Relaxed crystal structures

In4SnSe8 (I-4), relaxed in r2SCAN+rVV10:
{"group": "I-4", "cell": {"a": 5.85, "c": 22.286}, "sites": [["Sn", "2a", 0, 0, 0], ["In", "4e", 0, 0, 0.2477], ["In", "4f", 0, 0.5, 0.113], ["Se", "8g", 0.2807, 0.2332, 0.0618], ["Se", "8g", 0.2757, 0.7667, 0.1791]]}
